Relaxed structures: Fm-3m TaN(100) on P3121 Te(10-10)

6 cells of TaN(100) on 2 of Te(10-10), with [011] along [0001]; the film is strained by −4.0% and −4.1% in the plane and +2.3% along its normal. The learned potential PET-MAD placed the film on the substrate, for up to three pairs of terminations. DFT then relaxed up to 6 Å on each side of the interface, with the rest of the substrate held and the rest of the film rigid, and the same atoms of each slab alone.

The interface (36 N, 36 Ta and 36 Te atoms), relaxed in r2SCAN+rVV10:
108
Lattice="0 5.9503 0 -8.9331 0 0 0 0 50.4" pbc="T T F"
Te -6.184 5.838 7.062
Te -1.718 5.838 7.062
Te -7.864 1.902 7.974
Te -3.398 1.902 7.974
Te -6.116 3.876 9.086
Te -1.65 3.876 9.086
Te -8.361 5.936 10.982
Te -3.894 5.936 10.982
Te -5.651 1.983 11.996
Te -1.185 1.983 11.996
Te -8.341 3.967 13.022
Te -3.874 3.967 13.022
Te -6.107 0 14.838
Te -1.641 0 14.838
Te -7.885 1.983 15.864
Te -3.418 1.983 15.864
Te -6.107 3.967 16.89
Te -1.641 3.967 16.89
Te -8.341 0 18.706
Te -3.874 0 18.706
Te -5.651 1.983 19.732
Te -1.185 1.983 19.732
Te -8.341 3.967 20.758
Te -3.874 3.967 20.758
Te -6.107 0 22.574
Te -1.641 0 22.574
Te -7.885 1.983 23.6
Te -3.418 1.983 23.6
Te -6.16 3.983 24.549
Te -1.737 4.001 24.578
Te -4.498 5.773 27.843
Te -7.489 2.802 27.878
Te -4.497 2.795 27.865
Te -1.525 2.793 27.896
Te -7.484 5.78 27.867
Te -1.523 5.775 27.88
N -5.99 1.319 30.593
N -3.01 1.318 30.602
N -0.035 1.319 30.609
N -5.99 4.293 30.592
N -3.01 4.293 30.6
N -0.035 4.293 30.607
Ta -4.502 2.806 30.749
Ta -4.502 5.78 30.743
Ta -7.477 2.807 30.76
Ta -1.524 2.806 30.776
Ta -7.477 5.782 30.753
Ta -1.523 5.781 30.766
Ta -5.981 1.319 32.875
Ta -3.017 1.319 32.878
Ta -0.026 1.318 32.88
Ta -5.981 4.295 32.875
Ta -3.017 4.295 32.877
Ta -0.026 4.295 32.88
N -7.471 2.807 33.372
N -4.498 2.807 33.392
N -1.52 2.807 33.358
N -7.471 5.782 33.376
N -4.498 5.782 33.394
N -1.521 5.782 33.361
N -5.987 1.32 35.194
N -3.005 1.32 35.193
N -0.03 1.32 35.187
N -5.987 4.296 35.194
N -3.005 4.296 35.192
N -0.031 4.296 35.187
Ta -7.474 2.809 35.645
Ta -4.497 2.809 35.648
Ta -1.518 2.809 35.644
Ta -7.474 5.784 35.646
Ta -4.497 5.784 35.648
Ta -1.518 5.784 35.645
Ta -5.984 1.336 37.895
Ta -3.006 1.336 37.895
Ta -0.028 1.336 37.895
Ta -5.984 4.311 37.895
Ta -3.006 4.311 37.895
Ta -0.028 4.311 37.895
N -7.474 2.825 38.689
N -4.496 2.825 38.689
N -1.519 2.825 38.689
N -7.474 5.8 38.689
N -4.496 5.8 38.689
N -1.519 5.8 38.689
N -5.987 1.334 40.692
N -3.01 1.334 40.692
N -0.032 1.334 40.692
N -5.987 4.309 40.692
N -3.01 4.309 40.692
N -0.032 4.309 40.692
Ta -7.477 2.819 40.836
Ta -4.499 2.819 40.836
Ta -1.522 2.819 40.836
Ta -7.477 5.795 40.836
Ta -4.499 5.795 40.836
Ta -1.522 5.795 40.836
Ta -5.988 1.33 42.869
Ta -3.01 1.33 42.869
Ta -0.032 1.33 42.869
Ta -5.988 4.305 42.869
Ta -3.01 4.305 42.869
Ta -0.032 4.305 42.869
N -7.476 2.82 43.238
N -4.498 2.82 43.238
N -1.52 2.82 43.238
N -7.476 5.795 43.238
N -4.498 5.795 43.238
N -1.52 5.795 43.238

The strained slab of Fm-3m TaN(100) alone (36 N and 36 Ta atoms), relaxed in r2SCAN+rVV10:
72
Lattice="0 5.9503 0 -8.9331 0 0 0 0 25.92" pbc="T T F"
N -6.04 1.333 6.129
N -6.04 4.309 6.131
N -3.04 1.335 6.348
N -3.041 4.31 6.347
N -0.11 1.335 6.372
N -0.109 4.31 6.372
Ta -7.501 2.82 6.609
Ta -4.578 2.819 6.6
Ta -7.5 5.795 6.609
Ta -4.578 5.795 6.6
Ta -1.581 2.824 6.841
Ta -1.581 5.799 6.841
Ta -8.854 1.344 8.886
Ta -6.028 1.348 8.894
Ta -3.201 1.344 8.886
N -1.559 2.83 8.928
Ta -8.854 4.319 8.886
Ta -6.028 4.324 8.892
Ta -3.2 4.319 8.887
N -1.559 5.806 8.928
N -7.414 2.833 9.619
N -4.64 2.833 9.615
N -7.414 5.808 9.619
N -4.64 5.808 9.615
N -2.972 1.345 11.073
N -0.15 1.345 11.077
N -2.972 4.32 11.073
N -0.15 4.32 11.077
N -6.028 1.345 11.659
Ta -1.562 2.832 11.665
N -6.028 4.32 11.66
Ta -1.562 5.808 11.665
Ta -7.561 2.832 11.756
Ta -4.495 2.832 11.754
Ta -7.561 5.807 11.756
Ta -4.495 5.807 11.754
Ta -6.032 1.343 13.987
Ta -3.054 1.343 13.987
Ta -0.077 1.343 13.987
Ta -6.032 4.318 13.987
Ta -3.054 4.318 13.987
Ta -0.077 4.318 13.987
N -7.522 2.831 14.782
N -4.545 2.831 14.782
N -1.567 2.831 14.782
N -7.522 5.806 14.782
N -4.545 5.806 14.782
N -1.567 5.806 14.782
N -6.036 1.34 16.785
N -3.058 1.34 16.785
N -0.08 1.34 16.785
N -6.036 4.315 16.785
N -3.058 4.315 16.785
N -0.08 4.315 16.785
Ta -7.526 2.826 16.928
Ta -4.548 2.826 16.928
Ta -1.57 2.826 16.928
Ta -7.526 5.801 16.928
Ta -4.548 5.801 16.928
Ta -1.57 5.801 16.928
Ta -6.036 1.336 18.962
Ta -3.058 1.336 18.962
Ta -0.081 1.336 18.962
Ta -6.036 4.311 18.962
Ta -3.058 4.311 18.962
Ta -0.081 4.311 18.962
N -7.524 2.826 19.331
N -4.546 2.826 19.331
N -1.569 2.826 19.331
N -7.524 5.801 19.331
N -4.546 5.801 19.331
N -1.569 5.801 19.331
